Relaxed structures: Pnma PdSi(101) on Fm-3m PbTe(100)

3 cells of PdSi(101) on 4 of PbTe(100), with [1-1-1] along [011]; the film is strained by +4.0% and −4.3% in the plane and +0.3% along its normal. The learned potential PET-MAD placed the film on the substrate, for up to three pairs of terminations. DFT then relaxed up to 6 Å on each side of the interface, with the rest of the substrate held and the rest of the film rigid, and the same atoms of each slab alone.

The interface (28 Pb, 36 Pd, 36 Si and 28 Te atoms), relaxed in r2SCAN+rVV10:
128
Lattice="-9.2034 0 0 -4.6017 -9.2034 0 0 0 46.08" pbc="T T F"
Te -11.509 -6.9 6.648
Te -6.907 -6.9 6.648
Te -6.907 -2.299 6.648
Te -2.306 -2.299 6.648
Pb -9.209 -9.192 6.797
Pb -4.607 -9.192 6.797
Pb -9.209 -4.591 6.797
Pb -4.607 -4.591 6.797
Pb -11.501 -6.902 9.77
Pb -6.9 -6.902 9.77
Pb -6.9 -2.3 9.77
Pb -2.298 -2.3 9.77
Te -9.204 -4.606 9.869
Te -4.602 -4.606 9.869
Te -9.204 -0.004 9.869
Te -4.602 -0.004 9.869
Te -11.504 -6.902 13.162
Te -6.902 -6.902 13.162
Pb -9.203 -4.602 13.162
Pb -4.602 -4.602 13.162
Te -6.902 -2.301 13.162
Te -2.301 -2.301 13.162
Pb -4.602 0 13.162
Pb 0 0 13.162
Pb -11.504 -6.902 16.416
Pb -6.902 -6.902 16.416
Te -9.203 -4.602 16.416
Te -4.602 -4.602 16.416
Pb -6.902 -2.301 16.416
Pb -2.301 -2.301 16.416
Te -4.602 0 16.416
Te 0 0 16.416
Te -11.504 -6.902 19.67
Te -6.902 -6.902 19.67
Pb -9.203 -4.602 19.67
Pb -4.602 -4.602 19.67
Te -6.902 -2.301 19.67
Te -2.301 -2.301 19.67
Pb -4.602 0 19.67
Pb 0 0 19.67
Pb -11.481 -6.935 22.85
Pb -6.929 -6.935 22.919
Te -9.216 -4.62 22.888
Te -4.612 -4.627 22.938
Pb -6.906 -2.292 22.88
Pb -2.34 -2.295 22.874
Te -9.207 -0.021 22.852
Te -4.618 -0.015 22.899
Pb -4.602 -9.202 26.1
Te -6.92 -6.992 26.131
Te -2.311 -2.333 26.055
Te -11.535 -6.964 26.22
Pb -9.212 -4.6 26.194
Pb -4.694 -4.576 26.185
Te -6.943 -2.318 26.17
Pb -4.593 -0.031 26.476
Pd -5.917 -7.592 28.745
Pd -2.924 -1.605 28.727
Pd -10.617 -7.675 28.761
Pd -7.564 -1.625 28.759
Si -3.629 -6.802 28.948
Pd -9.02 -4.576 28.953
Pd -4.427 -4.571 28.962
Si -2.089 -3.864 29.023
Si -0.604 -0.72 29.005
Si -8.356 -8.555 29.41
Si -6.777 -5.387 29.482
Si -5.299 -2.366 29.483
Si -6.385 -0.235 30.347
Si -9.452 -6.381 30.397
Si -7.819 -3.264 30.469
Si -1.913 -1.901 30.941
Si -5.004 -8.042 30.959
Si -3.396 -4.958 31.112
Pd -11.847 -7.224 31.278
Pd -7.251 -7.208 31.262
Pd -8.742 -1.06 31.284
Pd -4.147 -1.012 31.284
Pd -10.281 -4.104 31.369
Pd -5.667 -4.085 31.394
Pd -4.86 -6.377 32.849
Pd -1.786 -0.223 32.847
Pd -9.471 -6.339 32.855
Pd -7.922 -3.235 32.891
Pd -3.312 -3.241 32.886
Pd -6.403 -0.183 32.857
Si -8.63 -8.56 33.121
Si -7.098 -5.499 33.096
Si -5.552 -2.391 33.147
Si -11.836 -7.174 33.718
Si -10.303 -4.106 33.718
Si -8.769 -1.038 33.718
Si -5.233 -8.049 34.589
Si -3.699 -4.981 34.589
Si -2.166 -1.913 34.589
Si -8.428 -6.673 35.156
Si -6.894 -3.605 35.156
Si -5.36 -0.537 35.156
Pd -12.206 -8.874 35.422
Pd -7.591 -8.896 35.42
Pd -10.672 -5.806 35.422
Pd -6.057 -5.828 35.42
Pd -4.523 -2.76 35.42
Pd -9.138 -2.738 35.422
Pd -9.853 -8.063 36.944
Pd -8.319 -4.996 36.944
Pd -6.785 -1.928 36.944
Pd -5.215 -8.022 36.974
Pd -3.682 -4.954 36.974
Pd -2.148 -1.887 36.974
Si -12.114 -7.186 37.307
Si -10.58 -4.118 37.307
Si -9.046 -1.05 37.307
Si -7.672 -8.859 37.881
Si -6.138 -5.791 37.881
Si -4.604 -2.723 37.881
Si -8.766 -6.719 38.82
Si -7.232 -3.651 38.82
Si -5.699 -0.583 38.82
Si -4.243 -8.298 39.362
Pd -11.117 -7.517 39.436
Pd -6.519 -7.516 39.431
Si -2.709 -5.23 39.362
Pd -9.583 -4.449 39.436
Pd -4.985 -4.448 39.431
Si -1.175 -2.162 39.362
Pd -8.049 -1.381 39.436
Pd -3.451 -1.381 39.431

The strained slab of Pnma PdSi(101) alone (36 Pd and 36 Si atoms), relaxed in r2SCAN+rVV10:
72
Lattice="-9.2034 0 0 -4.6017 -9.2034 0 0 0 24" pbc="T T F"
Pd -10.532 -7.697 6.721
Pd -5.905 -7.701 6.691
Pd -8.98 -4.637 6.716
Pd -4.348 -4.596 6.693
Pd -7.482 -1.565 6.722
Pd -2.871 -1.605 6.692
Si -3.598 -6.907 6.772
Si -2.038 -3.868 6.766
Si -0.556 -0.802 6.77
Si -8.284 -8.519 7.282
Si -6.738 -5.438 7.284
Si -5.241 -2.365 7.285
Si -9.353 -6.37 8.253
Si -7.825 -3.3 8.258
Si -6.296 -0.231 8.253
Si -4.941 -8.048 8.83
Si -3.401 -4.983 8.839
Si -1.873 -1.912 8.832
Pd -11.838 -7.221 9.174
Pd -7.191 -7.184 9.191
Pd -10.297 -4.151 9.173
Pd -5.656 -4.112 9.188
Pd -8.773 -1.082 9.175
Pd -4.128 -1.048 9.19
Pd -4.839 -6.36 10.735
Pd -9.453 -6.333 10.726
Pd -7.919 -3.263 10.727
Pd -3.303 -3.293 10.736
Pd -6.388 -0.198 10.727
Pd -1.773 -0.227 10.737
Si -8.608 -8.56 10.969
Si -7.073 -5.491 10.969
Si -5.538 -2.423 10.972
Si -11.825 -7.188 11.569
Si -10.292 -4.12 11.569
Si -8.758 -1.052 11.569
Si -5.222 -8.063 12.44
Si -3.688 -4.995 12.44
Si -2.155 -1.927 12.44
Si -8.417 -6.687 13.007
Si -6.883 -3.619 13.007
Si -5.349 -0.551 13.007
Pd -12.195 -8.888 13.272
Pd -7.58 -8.91 13.27
Pd -10.661 -5.82 13.272
Pd -6.046 -5.843 13.27
Pd -9.127 -2.752 13.272
Pd -4.512 -2.775 13.27
Pd -9.842 -8.078 14.795
Pd -5.205 -8.036 14.824
Pd -8.309 -5.01 14.795
Pd -3.671 -4.968 14.824
Pd -6.775 -1.942 14.795
Pd -2.137 -1.901 14.824
Si -12.103 -7.2 15.158
Si -10.569 -4.132 15.158
Si -9.035 -1.064 15.158
Si -7.661 -8.873 15.732
Si -6.127 -5.805 15.732
Si -4.593 -2.737 15.732
Si -8.755 -6.733 16.67
Si -7.221 -3.665 16.67
Si -5.688 -0.597 16.67
Si -4.232 -8.312 17.212
Si -2.699 -5.244 17.212
Si -1.165 -2.176 17.212
Pd -11.106 -7.531 17.286
Pd -6.508 -7.53 17.282
Pd -9.572 -4.463 17.286
Pd -4.974 -4.463 17.282
Pd -8.038 -1.396 17.286
Pd -3.441 -1.395 17.282
